Relaxed structures from a DFT study of these cases:
- the reaction O-H* + MoOCl4 → O-MoOCl3* + HCl on amorphous Al2O3 with 7.2 OH per nm²
- the reaction MoOCl4 → MoOCl3* + Cl* on amorphous Al2O3 with 7.2 OH per nm²
- MoOCl4 adsorbed on amorphous Al2O3 with 7.2 OH per nm²

They can include metastable forms and reference structures, such as a clean host or a free molecule. Learned potentials proposed many of the starting structures, and made any amorphous part.

A slab (Al36Cl4H14MoO62), relaxed in r2SCAN+rVV10 with the first 52 atoms held:
117
Lattice="10.3634 0 0 -0.0736 10.699 0 0 0 30" pbc="T T F"
H 0.559 4.656 6
H 9.607 0.713 6.198
H 5.632 10.403 6.731
O 0.467 5.129 6.828
O 9.748 10.666 6.761
H 9.216 6.821 7.071
O 5.081 10.394 7.52
H 5.85 3.325 7.611
H 1.074 0.032 7.696
O 8.667 6.339 7.703
O 9.895 2.857 7.856
O 7.309 9.059 7.923
O 7.394 1.112 8.008
O 5.21 2.731 8.013
O 2.407 3.369 8.13
Al 9.449 4.684 8.081
Al 1.776 5.05 8.104
O 2.843 6.349 8.106
Al 8.641 10.293 8.097
O 1.708 0.529 8.281
Al 1.059 2.227 8.485
Al 5.694 1.061 8.626
O 7.882 4.029 8.639
O 9.609 8.793 8.656
Al 8.473 2.212 8.85
Al 5.698 9.097 8.78
Al 8.071 7.672 8.858
O 3.776 9.044 9.201
Al 3.864 3.176 9.336
O 0.419 4.942 9.326
O 9.387 0.712 9.424
Al 3.141 7.388 9.432
O 4.031 1.361 9.509
O 6.329 7.542 9.528
Al 2.936 10.63 9.5
O 5.972 10.427 9.972
Al 6.879 4.149 10.114
O 0.801 2.328 10.245
O 5.134 4.168 10.174
Al 10.305 8.272 10.16
O 1.593 7.613 10.329
O 9.011 7.104 10.36
O 7.605 2.534 10.503
O 2.728 4.054 10.619
Al 0.226 0.58 10.739
O 4.096 6.629 10.674
Al 0.954 4.024 10.782
O 1.936 10.629 10.955
O 7.274 5.504 11.122
Al 5.875 6.843 11.183
O 9.971 9.604 11.252
Al 4.009 4.947 11.604
Al 5.881 10.115 11.639
Al 8.889 5.929 11.701
O 10.061 4.552 11.953
Al 8.011 1.816 12.091
Al 1.996 7.272 12.083
O 9.74 1.321 12.22
O 6.376 8.449 12.196
O 4.384 10.534 12.5
O 6.877 0.552 12.574
O 2.486 5.657 12.574
O 5.237 5.972 12.616
O 0.289 7.437 12.678
Al 2.548 10.41 12.682
O 4.511 3.57 12.775
Al 10.095 9.132 12.895
O 2.737 8.545 13.063
O 7.621 3.119 13.177
O 2.315 1.423 13.338
O 8.624 5.934 13.508
O 0.877 10.229 13.539
Al 0.39 1.208 13.735
Al 3.496 2.587 13.847
Al 6.01 3.334 13.789
Al 9.69 4.37 13.816
Al 7.078 8.513 13.878
Al 5.376 0.237 14.024
O 8.828 8.613 13.957
O 0.319 2.925 14.328
Al 2.279 5.357 14.318
Al 5.145 6.141 14.318
O 5.072 1.902 14.496
O 0.56 5.522 14.54
Al 9.978 7.054 14.464
H 1.251 3.253 14.66
O 2.643 3.749 14.811
O 6.496 7.151 14.806
O 6.642 10.001 14.783
O 6.055 4.721 14.916
O 3.511 6.58 14.878
Al 2.862 8.342 14.911
O 3.953 9.902 14.926
O 9.392 0.948 14.959
Al 7.653 5.641 15.094
O 1.028 8.046 15.219
O 8.654 4.145 15.33
Al 8.039 10.662 15.694
Al 9.122 2.53 15.903
O 8.87 6.753 15.935
H 4.086 10.073 15.875
H 0.868 8.177 16.167
H 8.586 7.601 16.345
O 7.577 1.565 16.384
O 3.106 8.374 16.765
O 8.465 9.392 16.785
Cl 1.733 0.261 16.944
H 6.973 1.739 17.108
H 3.468 7.535 17.065
O 10.047 2.565 17.338
H 9.056 9.552 17.525
H 0.173 3.34 17.609
Cl 4.712 10.689 17.999
Mo 2.662 9.635 18.54
Cl 0.697 8.354 18.633
Cl 3.825 7.937 19.579
O 2.357 10.551 19.891

A slab (Al36Cl4H14MoO62), relaxed in r2SCAN+rVV10 with the first 52 atoms held:
117
Lattice="10.3634 0 0 -0.0736 10.699 0 0 0 30" pbc="T T F"
H 0.559 4.656 6
H 9.607 0.713 6.198
H 5.632 10.403 6.731
O 0.467 5.129 6.828
O 9.748 10.666 6.761
H 9.216 6.821 7.071
O 5.081 10.394 7.52
H 5.85 3.325 7.611
H 1.074 0.032 7.696
O 8.667 6.339 7.703
O 9.895 2.857 7.856
O 7.309 9.059 7.923
O 7.394 1.112 8.008
O 5.21 2.731 8.013
O 2.407 3.369 8.13
Al 9.449 4.684 8.081
Al 1.776 5.05 8.104
O 2.843 6.349 8.106
Al 8.641 10.293 8.097
O 1.708 0.529 8.281
Al 1.059 2.227 8.485
Al 5.694 1.061 8.626
O 7.882 4.029 8.639
O 9.609 8.793 8.656
Al 8.473 2.212 8.85
Al 5.698 9.097 8.78
Al 8.071 7.672 8.858
O 3.776 9.044 9.201
Al 3.864 3.176 9.336
O 0.419 4.942 9.326
O 9.387 0.712 9.424
Al 3.141 7.388 9.432
O 4.031 1.361 9.509
O 6.329 7.542 9.528
Al 2.936 10.63 9.5
O 5.972 10.427 9.972
Al 6.879 4.149 10.114
O 0.801 2.328 10.245
O 5.134 4.168 10.174
Al 10.305 8.272 10.16
O 1.593 7.613 10.329
O 9.011 7.104 10.36
O 7.605 2.534 10.503
O 2.728 4.054 10.619
Al 0.226 0.58 10.739
O 4.096 6.629 10.674
Al 0.954 4.024 10.782
O 1.936 10.629 10.955
O 7.274 5.504 11.122
Al 5.875 6.843 11.183
O 9.971 9.604 11.252
Al 4.009 4.947 11.604
Al 5.88 10.114 11.638
Al 8.889 5.929 11.701
O 10.061 4.552 11.954
Al 8.011 1.816 12.092
Al 1.996 7.272 12.083
O 9.74 1.321 12.219
O 6.375 8.449 12.196
O 4.383 10.534 12.498
O 6.874 0.553 12.574
O 2.487 5.658 12.575
O 5.237 5.972 12.617
O 0.289 7.436 12.678
Al 2.548 10.41 12.682
O 4.511 3.571 12.776
Al 10.096 9.132 12.895
O 2.737 8.545 13.063
O 7.62 3.119 13.178
O 2.314 1.423 13.338
O 8.625 5.933 13.508
O 0.877 10.229 13.539
Al 0.389 1.208 13.734
Al 3.496 2.587 13.846
Al 6.009 3.334 13.789
Al 9.691 4.371 13.817
Al 7.078 8.512 13.879
Al 5.379 0.238 14.02
O 8.829 8.612 13.957
O 0.318 2.924 14.332
Al 2.279 5.358 14.319
Al 5.145 6.141 14.319
O 5.072 1.902 14.495
O 0.561 5.523 14.541
Al 9.977 7.054 14.464
H 1.253 3.253 14.66
O 2.642 3.749 14.811
O 6.497 7.151 14.807
O 6.643 10 14.782
O 6.055 4.721 14.917
O 3.511 6.58 14.88
Al 2.863 8.343 14.91
O 3.957 9.899 14.923
O 9.389 0.947 14.954
Al 7.654 5.64 15.095
O 1.028 8.047 15.22
O 8.655 4.145 15.331
Al 8.039 10.663 15.693
Al 9.122 2.528 15.9
O 8.87 6.753 15.936
H 4.094 10.069 15.871
H 0.868 8.184 16.167
H 8.585 7.601 16.345
O 7.576 1.565 16.382
O 3.103 8.382 16.767
O 8.467 9.394 16.784
Cl 1.757 0.283 16.929
H 6.975 1.739 17.108
H 3.465 7.544 17.072
O 10.037 2.548 17.342
H 9.057 9.556 17.524
H 0.209 3.296 17.601
Cl 4.735 10.686 17.985
Mo 2.672 9.66 18.534
Cl 0.695 8.403 18.644
Cl 3.817 7.958 19.586
O 2.384 10.594 19.877

A slab (Al36Cl4H14MoO62), relaxed in r2SCAN+rVV10 with the first 52 atoms held:
117
Lattice="10.3634 0 0 -0.0736 10.699 0 0 0 30" pbc="T T F"
H 0.559 4.656 6
H 9.607 0.713 6.198
H 5.632 10.403 6.731
O 0.467 5.129 6.828
O 9.748 10.666 6.761
H 9.216 6.821 7.071
O 5.081 10.394 7.52
H 5.85 3.325 7.611
H 1.074 0.032 7.696
O 8.667 6.339 7.703
O 9.895 2.857 7.856
O 7.309 9.059 7.923
O 7.394 1.112 8.008
O 5.21 2.731 8.013
O 2.407 3.369 8.13
Al 9.449 4.684 8.081
Al 1.776 5.05 8.104
O 2.843 6.349 8.106
Al 8.641 10.293 8.097
O 1.708 0.529 8.281
Al 1.059 2.227 8.485
Al 5.694 1.061 8.626
O 7.882 4.029 8.639
O 9.609 8.793 8.656
Al 8.473 2.212 8.85
Al 5.698 9.097 8.78
Al 8.071 7.672 8.858
O 3.776 9.044 9.201
Al 3.864 3.176 9.336
O 0.419 4.942 9.326
O 9.387 0.712 9.424
Al 3.141 7.388 9.432
O 4.031 1.361 9.509
O 6.329 7.542 9.528
Al 2.936 10.63 9.5
O 5.972 10.427 9.972
Al 6.879 4.149 10.114
O 0.801 2.328 10.245
O 5.134 4.168 10.174
Al 10.305 8.272 10.16
O 1.593 7.613 10.329
O 9.011 7.104 10.36
O 7.605 2.534 10.503
O 2.728 4.054 10.619
Al 0.226 0.58 10.739
O 4.096 6.629 10.674
Al 0.954 4.024 10.782
O 1.936 10.629 10.955
O 7.274 5.504 11.122
Al 5.875 6.843 11.183
O 9.971 9.604 11.252
Al 4.009 4.947 11.604
Al 5.91 10.101 11.647
Al 8.879 5.947 11.727
O 10.07 4.575 11.958
Al 8.014 1.809 12.084
Al 1.982 7.279 12.082
O 9.742 1.34 12.161
O 6.398 8.43 12.222
O 4.39 10.51 12.485
O 6.905 0.523 12.606
O 2.474 5.653 12.566
O 5.23 5.986 12.623
O 0.274 7.465 12.677
Al 2.546 10.385 12.681
O 4.496 3.585 12.771
Al 10.085 9.16 12.917
O 2.741 8.527 13.07
O 2.292 1.455 13.25
O 7.615 3.108 13.162
O 8.642 5.985 13.543
O 0.887 10.259 13.524
Al 0.398 1.26 13.65
Al 3.499 2.553 13.761
Al 6.013 3.3 13.775
Al 9.713 4.412 13.818
Al 7.083 8.431 13.914
Al 5.307 0.192 14.041
O 8.83 8.643 14.04
Al 2.278 5.404 14.303
Al 5.162 6.118 14.332
O 0.228 2.907 14.356
Al 9.955 7.058 14.444
O 5.024 1.879 14.454
O 0.58 5.551 14.55
O 9.335 0.881 14.744
H 1.63 3.35 14.824
O 2.59 3.714 14.785
O 6.569 9.922 14.825
O 5.995 4.655 14.893
O 3.516 6.552 14.879
O 6.522 7.091 14.883
Al 2.847 8.329 14.944
O 3.831 10.016 14.897
O 0.99 8.058 15.188
O 8.704 4.175 15.324
Al 7.554 5.536 15.395
Al 8 0.115 15.503
Al 9.185 2.513 15.612
O 7.418 1.774 15.92
H 3.827 10.085 15.871
O 8.933 6.746 16.053
H 0.854 8.361 16.099
H 6.824 2.103 16.598
O 3.067 8.613 16.68
O 8.784 10.415 17.041
O 9.898 1.97 17.147
H 9.369 0.605 17.315
H 3.049 7.911 17.329
Cl 7.121 5.149 17.633
Cl 0.358 5.086 17.781
H 8.412 9.872 17.766
H 10.042 2.566 17.884
Mo 9.197 6.835 17.915
O 10.3 8.089 17.959
Cl 7.294 8.262 18.247
Cl 8.973 6.308 20.147

A slab (Al36Cl4H14MoO62), relaxed in r2SCAN+rVV10 with the first 52 atoms held:
117
Lattice="10.3634 0 0 -0.0736 10.699 0 0 0 30" pbc="T T F"
H 0.559 4.656 6
H 9.607 0.713 6.198
H 5.632 10.403 6.731
O 0.467 5.129 6.828
O 9.748 10.666 6.761
H 9.216 6.821 7.071
O 5.081 10.394 7.52
H 5.85 3.325 7.611
H 1.074 0.032 7.696
O 8.667 6.339 7.703
O 9.895 2.857 7.856
O 7.309 9.059 7.923
O 7.394 1.112 8.008
O 5.21 2.731 8.013
O 2.407 3.369 8.13
Al 9.449 4.684 8.081
Al 1.776 5.05 8.104
O 2.843 6.349 8.106
Al 8.641 10.293 8.097
O 1.708 0.529 8.281
Al 1.059 2.227 8.485
Al 5.694 1.061 8.626
O 7.882 4.029 8.639
O 9.609 8.793 8.656
Al 8.473 2.212 8.85
Al 5.698 9.097 8.78
Al 8.071 7.672 8.858
O 3.776 9.044 9.201
Al 3.864 3.176 9.336
O 0.419 4.942 9.326
O 9.387 0.712 9.424
Al 3.141 7.388 9.432
O 4.031 1.361 9.509
O 6.329 7.542 9.528
Al 2.936 10.63 9.5
O 5.972 10.427 9.972
Al 6.879 4.149 10.114
O 0.801 2.328 10.245
O 5.134 4.168 10.174
Al 10.305 8.272 10.16
O 1.593 7.613 10.329
O 9.011 7.104 10.36
O 7.605 2.534 10.503
O 2.728 4.054 10.619
Al 0.226 0.58 10.739
O 4.096 6.629 10.674
Al 0.954 4.024 10.782
O 1.936 10.629 10.955
O 7.274 5.504 11.122
Al 5.875 6.843 11.183
O 9.971 9.604 11.252
Al 4.009 4.947 11.604
Al 5.894 10.124 11.643
Al 8.888 5.938 11.713
O 10.047 4.545 11.953
Al 8.03 1.817 12.085
Al 1.99 7.262 12.08
O 9.754 1.324 12.216
O 6.373 8.448 12.194
O 4.393 10.534 12.502
O 6.894 0.563 12.574
O 2.477 5.646 12.57
O 5.233 5.971 12.614
O 0.266 7.419 12.661
Al 2.557 10.393 12.686
O 4.524 3.557 12.756
Al 10.094 9.123 12.896
O 2.742 8.528 13.055
O 7.676 3.124 13.192
O 2.312 1.425 13.331
O 8.598 5.924 13.532
O 0.888 10.216 13.529
Al 0.41 1.196 13.717
Al 3.502 2.589 13.831
Al 6.031 3.33 13.76
Al 9.626 4.351 13.812
Al 7.064 8.492 13.875
Al 5.346 0.229 14.047
O 8.813 8.626 13.957
Al 2.262 5.349 14.314
Al 5.137 6.133 14.316
O 0.282 2.907 14.353
Al 9.964 7.024 14.446
O 5.086 1.911 14.494
O 0.539 5.489 14.527
H 1.219 3.25 14.66
O 2.627 3.733 14.8
O 6.482 7.146 14.826
O 6.62 9.984 14.781
O 9.427 0.895 14.941
O 6.045 4.702 14.883
O 3.501 6.558 14.877
Al 2.853 8.323 14.921
O 3.885 9.983 14.906
Al 7.629 5.639 15.204
O 1.001 8.025 15.161
O 8.648 4.133 15.385
Al 8.053 10.63 15.645
Al 9.174 2.496 15.86
O 8.904 6.773 15.939
H 3.88 10.035 15.88
H 0.906 8.223 16.102
H 8.625 7.622 16.345
O 7.629 1.538 16.352
O 2.981 8.589 16.693
O 8.469 9.402 16.802
H 6.898 1.803 16.915
H 3.276 7.864 17.243
O 10.135 2.464 17.295
O 6.825 5.605 17.264
H 0.346 3.203 17.493
H 9.02 9.652 17.545
Cl 5.035 3.002 17.739
Mo 6.11 4.848 18.572
Cl 4.014 5.784 18.618
Cl 7.766 3.445 19.221
Cl 6.594 6.139 20.381

A slab (Al36Cl4H14MoO62), relaxed in r2SCAN+rVV10 with the first 52 atoms held:
117
Lattice="10.3634 0 0 -0.0736 10.699 0 0 0 30" pbc="T T F"
H 0.559 4.656 6
H 9.607 0.713 6.198
H 5.632 10.403 6.731
O 0.467 5.129 6.828
O 9.748 10.666 6.761
H 9.216 6.821 7.071
O 5.081 10.394 7.52
H 5.85 3.325 7.611
H 1.074 0.032 7.696
O 8.667 6.339 7.703
O 9.895 2.857 7.856
O 7.309 9.059 7.923
O 7.394 1.112 8.008
O 5.21 2.731 8.013
O 2.407 3.369 8.13
Al 9.449 4.684 8.081
Al 1.776 5.05 8.104
O 2.843 6.349 8.106
Al 8.641 10.293 8.097
O 1.708 0.529 8.281
Al 1.059 2.227 8.485
Al 5.694 1.061 8.626
O 7.882 4.029 8.639
O 9.609 8.793 8.656
Al 8.473 2.212 8.85
Al 5.698 9.097 8.78
Al 8.071 7.672 8.858
O 3.776 9.044 9.201
Al 3.864 3.176 9.336
O 0.419 4.942 9.326
O 9.387 0.712 9.424
Al 3.141 7.388 9.432
O 4.031 1.361 9.509
O 6.329 7.542 9.528
Al 2.936 10.63 9.5
O 5.972 10.427 9.972
Al 6.879 4.149 10.114
O 0.801 2.328 10.245
O 5.134 4.168 10.174
Al 10.305 8.272 10.16
O 1.593 7.613 10.329
O 9.011 7.104 10.36
O 7.605 2.534 10.503
O 2.728 4.054 10.619
Al 0.226 0.58 10.739
O 4.096 6.629 10.674
Al 0.954 4.024 10.782
O 1.936 10.629 10.955
O 7.274 5.504 11.122
Al 5.875 6.843 11.183
O 9.971 9.604 11.252
Al 4.009 4.947 11.604
Al 5.883 10.113 11.638
Al 8.888 5.929 11.7
O 10.061 4.552 11.952
Al 8.011 1.816 12.09
Al 1.997 7.271 12.084
O 9.74 1.319 12.224
O 6.378 8.449 12.197
O 4.386 10.533 12.501
O 6.878 0.551 12.574
O 2.49 5.658 12.577
O 5.238 5.972 12.617
O 0.29 7.441 12.678
Al 2.549 10.409 12.68
O 4.515 3.568 12.771
Al 10.096 9.135 12.894
O 2.74 8.545 13.062
O 7.619 3.118 13.173
O 2.319 1.421 13.338
O 8.624 5.937 13.506
O 0.88 10.229 13.539
Al 0.396 1.21 13.734
Al 3.499 2.589 13.844
Al 6.011 3.335 13.788
Al 9.694 4.373 13.818
Al 7.08 8.514 13.881
Al 5.38 0.238 14.021
O 8.83 8.618 13.959
O 0.323 2.927 14.325
Al 2.279 5.356 14.323
Al 5.147 6.142 14.319
O 5.074 1.902 14.497
O 0.562 5.526 14.533
Al 9.978 7.054 14.461
H 1.25 3.256 14.67
O 2.65 3.75 14.807
O 6.497 7.153 14.808
O 6.646 10.005 14.786
O 6.056 4.721 14.917
O 3.513 6.582 14.882
Al 2.864 8.341 14.907
O 3.958 9.895 14.931
O 9.414 0.948 14.977
Al 7.657 5.638 15.095
O 1.033 8.044 15.221
O 8.654 4.144 15.324
Al 8.042 10.674 15.693
Al 9.148 2.544 15.91
O 8.87 6.757 15.931
H 4.096 10.065 15.879
H 0.88 8.147 16.173
H 8.579 7.601 16.34
O 7.585 1.58 16.375
O 3.107 8.366 16.775
O 8.451 9.406 16.794
Cl 1.71 0.224 16.936
H 6.946 1.776 17.062
H 3.449 7.511 17.054
O 10.081 2.768 17.318
H 9.07 9.542 17.514
H 0.222 2.091 17.761
Cl 4.679 10.697 18.017
Cl 0.699 8.328 18.636
Mo 2.666 9.595 18.559
Cl 3.832 7.922 19.602
O 2.323 10.526 19.892

A slab (Al36Cl4H14MoO62), relaxed in r2SCAN+rVV10 with the first 52 atoms held:
117
Lattice="10.3634 0 0 -0.0736 10.699 0 0 0 30" pbc="T T F"
H 0.559 4.656 6
H 9.607 0.713 6.198
H 5.632 10.403 6.731
O 0.467 5.129 6.828
O 9.748 10.666 6.761
H 9.216 6.821 7.071
O 5.081 10.394 7.52
H 5.85 3.325 7.611
H 1.074 0.032 7.696
O 8.667 6.339 7.703
O 9.895 2.857 7.856
O 7.309 9.059 7.923
O 7.394 1.112 8.008
O 5.21 2.731 8.013
O 2.407 3.369 8.13
Al 9.449 4.684 8.081
Al 1.776 5.05 8.104
O 2.843 6.349 8.106
Al 8.641 10.293 8.097
O 1.708 0.529 8.281
Al 1.059 2.227 8.485
Al 5.694 1.061 8.626
O 7.882 4.029 8.639
O 9.609 8.793 8.656
Al 8.473 2.212 8.85
Al 5.698 9.097 8.78
Al 8.071 7.672 8.858
O 3.776 9.044 9.201
Al 3.864 3.176 9.336
O 0.419 4.942 9.326
O 9.387 0.712 9.424
Al 3.141 7.388 9.432
O 4.031 1.361 9.509
O 6.329 7.542 9.528
Al 2.936 10.63 9.5
O 5.972 10.427 9.972
Al 6.879 4.149 10.114
O 0.801 2.328 10.245
O 5.134 4.168 10.174
Al 10.305 8.272 10.16
O 1.593 7.613 10.329
O 9.011 7.104 10.36
O 7.605 2.534 10.503
O 2.728 4.054 10.619
Al 0.226 0.58 10.739
O 4.096 6.629 10.674
Al 0.954 4.024 10.782
O 1.936 10.629 10.955
O 7.274 5.504 11.122
Al 5.875 6.843 11.183
O 9.971 9.604 11.252
Al 4.009 4.947 11.604
Al 8.869 5.955 11.724
Al 5.966 10.118 11.668
O 10.052 4.58 11.958
Al 8.077 1.811 12.059
Al 1.955 7.277 12.098
O 9.811 1.383 12.154
O 6.398 8.397 12.19
O 4.434 10.483 12.537
O 7.112 0.443 12.553
O 2.448 5.654 12.561
O 5.221 5.977 12.627
O 4.53 3.544 12.733
O 0.225 7.492 12.721
Al 2.556 10.366 12.675
Al 10.041 9.189 12.925
O 7.65 3.101 13.149
O 2.734 8.515 13.083
O 2.331 1.431 13.256
O 0.894 10.24 13.511
Al 0.475 1.252 13.624
O 8.629 6.019 13.553
Al 6.025 3.253 13.748
Al 3.494 2.592 13.789
Al 9.678 4.408 13.801
Al 7.004 8.378 13.884
O 8.727 8.853 14.085
Al 5.156 0.132 14.168
O 0.322 2.934 14.326
Al 2.282 5.343 14.308
Al 5.136 6.061 14.338
O 5.021 1.852 14.458
O 0.568 5.525 14.541
Al 9.973 7.023 14.479
O 9.404 0.935 14.679
H 1.257 3.268 14.663
O 2.636 3.727 14.773
O 6.447 9.852 14.77
O 6.007 4.608 14.875
O 3.498 6.54 14.875
O 6.501 7.045 14.887
Al 2.808 8.282 14.962
O 3.676 10.021 14.976
O 0.947 8.063 15.211
Al 8.019 10.614 15.166
O 8.697 4.116 15.303
Al 7.542 5.501 15.396
Al 9.062 2.433 15.663
O 7.41 1.567 15.785
O 8.924 6.722 16.045
H 3.649 10.055 15.954
H 0.833 8.332 16.137
H 6.712 1.762 16.413
O 3.018 8.532 16.712
O 8.809 10.187 16.773
H 9.313 0.333 17.146
O 9.807 1.894 17.15
H 3.098 7.814 17.337
H 8.35 9.662 17.471
Cl 7.13 5.105 17.623
Cl 0.349 5.021 17.744
H 9.985 2.457 17.903
Mo 9.208 6.765 17.924
O -0.052 8.017 17.976
Cl 7.318 8.216 18.281
Cl 8.985 6.218 20.146

A slab (Al36Cl3H13MoO62), relaxed in r2SCAN+rVV10 with the first 52 atoms held:
115
Lattice="10.3634 0 0 -0.0736 10.699 0 0 0 30" pbc="T T F"
H 0.559 4.656 6
H 9.607 0.713 6.199
H 5.632 10.403 6.731
O 0.467 5.129 6.829
O 9.748 10.666 6.761
H 9.216 6.821 7.071
O 5.081 10.394 7.52
H 5.85 3.325 7.611
H 1.074 0.032 7.696
O 8.667 6.339 7.703
O 9.895 2.857 7.856
O 7.309 9.059 7.923
O 7.394 1.112 8.008
O 5.21 2.731 8.013
O 2.407 3.369 8.13
Al 9.449 4.684 8.081
Al 1.776 5.05 8.104
O 2.843 6.349 8.106
Al 8.641 10.293 8.097
O 1.708 0.529 8.281
Al 1.059 2.227 8.485
Al 5.694 1.061 8.626
O 7.882 4.029 8.639
O 9.609 8.793 8.656
Al 8.473 2.212 8.85
Al 5.698 9.097 8.78
Al 8.071 7.672 8.858
O 3.776 9.044 9.201
Al 3.864 3.176 9.336
O 0.419 4.942 9.326
O 9.387 0.712 9.424
Al 3.141 7.388 9.432
O 4.031 1.361 9.509
O 6.329 7.542 9.528
Al 2.936 10.63 9.5
O 5.972 10.427 9.972
Al 6.879 4.149 10.114
O 0.801 2.328 10.245
O 5.134 4.168 10.174
Al 10.305 8.272 10.16
O 1.593 7.613 10.329
O 9.011 7.104 10.36
O 7.605 2.534 10.503
O 2.728 4.054 10.619
Al 0.226 0.58 10.739
O 4.096 6.629 10.674
Al 0.954 4.024 10.781
O 1.936 10.629 10.955
O 7.274 5.504 11.122
Al 5.875 6.843 11.183
O 9.971 9.604 11.252
Al 4.009 4.947 11.604
Al 5.877 10.119 11.638
Al 8.893 5.932 11.706
O 10.072 4.56 11.962
Al 8.012 1.806 12.093
Al 1.991 7.285 12.079
O 9.735 1.312 12.211
O 6.363 8.449 12.189
O 4.381 10.554 12.489
O 6.88 0.54 12.581
O 2.47 5.655 12.558
O 5.238 5.967 12.616
O 0.284 7.442 12.68
Al 2.549 10.404 12.688
O 4.477 3.602 12.818
Al 10.101 9.148 12.903
O 2.753 8.534 13.062
O 7.601 3.087 13.205
O 2.287 1.466 13.266
O 8.628 5.937 13.513
O 0.897 10.242 13.528
Al 0.395 1.226 13.734
Al 3.497 2.543 13.815
Al 5.999 3.347 13.803
Al 9.715 4.379 13.835
Al 7.069 8.517 13.864
Al 5.353 0.231 14.032
O 8.817 8.626 13.954
Al 2.258 5.414 14.288
Al 5.139 6.155 14.318
O 0.162 2.886 14.381
O 5.061 1.91 14.498
Al 9.959 7.07 14.472
O 0.562 5.537 14.563
O 2.604 3.745 14.813
O 6.494 7.155 14.793
O 6.605 9.983 14.79
O 9.389 0.823 14.932
O 6.035 4.729 14.927
O 3.5 6.556 14.868
Al 2.863 8.352 14.939
O 3.878 10 14.881
H 1.693 3.356 14.965
Al 7.643 5.657 15.1
O 0.998 8.066 15.186
O 8.628 4.18 15.359
Al 9.134 2.507 15.641
Al 8.014 10.624 15.69
H 3.846 10.14 15.846
O 8.853 6.775 15.94
H 0.865 8.379 16.09
O 7.611 1.591 16.306
H 8.567 7.618 16.357
Cl 2.085 1.089 16.538
O 3.081 8.574 16.682
O 8.406 9.388 16.832
H 6.918 1.892 16.896
O 10.081 2.551 17.197
H 3.074 7.832 17.285
H 8.959 9.609 17.586
Mo 0.669 1.672 18.401
O 0.057 0.126 18.594
Cl 2.698 2.013 19.452
Cl 10.051 2.737 20.178

A slab (Al36Cl3H13MoO62), relaxed in r2SCAN+rVV10 with the first 52 atoms held:
115
Lattice="10.3634 0 0 -0.0736 10.699 0 0 0 30" pbc="T T F"
H 0.559 4.656 6
H 9.607 0.713 6.198
H 5.632 10.403 6.731
O 0.467 5.129 6.828
O 9.748 10.666 6.761
H 9.216 6.821 7.071
O 5.081 10.394 7.52
H 5.85 3.325 7.611
H 1.074 0.032 7.696
O 8.667 6.339 7.703
O 9.895 2.857 7.856
O 7.309 9.059 7.923
O 7.394 1.112 8.008
O 5.21 2.731 8.013
O 2.407 3.369 8.13
Al 9.449 4.684 8.081
Al 1.776 5.05 8.104
O 2.843 6.349 8.106
Al 8.641 10.293 8.097
O 1.708 0.529 8.281
Al 1.059 2.227 8.485
Al 5.694 1.061 8.626
O 7.882 4.029 8.639
O 9.609 8.793 8.656
Al 8.473 2.212 8.85
Al 5.698 9.097 8.78
Al 8.071 7.672 8.858
O 3.776 9.044 9.201
Al 3.864 3.176 9.336
O 0.419 4.942 9.326
O 9.387 0.712 9.424
Al 3.141 7.388 9.432
O 4.031 1.361 9.509
O 6.329 7.542 9.528
Al 2.936 10.63 9.5
O 5.972 10.427 9.972
Al 6.879 4.149 10.114
O 0.801 2.328 10.245
O 5.134 4.168 10.174
Al 10.305 8.272 10.16
O 1.593 7.613 10.329
O 9.011 7.104 10.36
O 7.605 2.534 10.503
O 2.728 4.054 10.619
Al 0.226 0.58 10.739
O 4.096 6.629 10.674
Al 0.954 4.024 10.781
O 1.936 10.629 10.955
O 7.274 5.504 11.122
Al 5.875 6.843 11.183
O 9.971 9.604 11.252
Al 4.009 4.947 11.604
Al 5.881 10.12 11.641
Al 8.89 5.937 11.702
O 10.056 4.555 11.945
Al 8.014 1.808 12.09
Al 1.992 7.276 12.08
O 9.735 1.305 12.214
O 6.37 8.454 12.201
O 4.387 10.551 12.5
O 6.883 0.545 12.581
O 2.474 5.65 12.565
O 5.24 5.967 12.615
O 0.28 7.436 12.668
Al 2.554 10.393 12.683
O 4.484 3.597 12.82
Al 10.102 9.138 12.899
O 2.756 8.529 13.061
O 7.618 3.101 13.194
O 2.302 1.441 13.285
O 8.615 5.936 13.507
O 0.898 10.229 13.526
Al 0.403 1.212 13.723
Al 3.507 2.537 13.825
Al 6.012 3.347 13.8
Al 9.687 4.367 13.804
Al 7.079 8.527 13.881
Al 5.369 0.227 14.043
O 8.828 8.621 13.962
O 0.196 2.893 14.338
Al 2.252 5.402 14.303
Al 5.147 6.15 14.319
O 5.078 1.908 14.5
O 0.546 5.521 14.521
Al 9.964 7.056 14.462
H 1.556 3.336 14.72
O 2.529 3.706 14.774
O 6.496 7.161 14.801
O 6.649 10.013 14.808
O 6.052 4.729 14.921
O 3.506 6.54 14.867
Al 2.876 8.33 14.937
O 3.933 9.955 14.902
O 9.442 0.848 14.97
Al 7.65 5.653 15.103
O 1.011 8.038 15.177
O 8.645 4.17 15.352
Al 9.214 2.53 15.698
Al 8.055 10.654 15.719
O 8.863 6.764 15.938
H 3.938 10.055 15.872
H 0.905 8.283 16.106
O 7.709 1.61 16.398
H 8.581 7.605 16.358
Cl 2.074 0.947 16.701
O 3.069 8.543 16.687
O 8.445 9.396 16.843
H 6.977 1.933 16.926
O 10.279 2.721 17.152
H 3.096 7.78 17.264
H 8.934 9.587 17.644
Cl 3.878 3.26 17.761
Cl 1.379 5.238 17.768
Mo 1.546 2.937 17.857
O 1.353 2.515 19.449
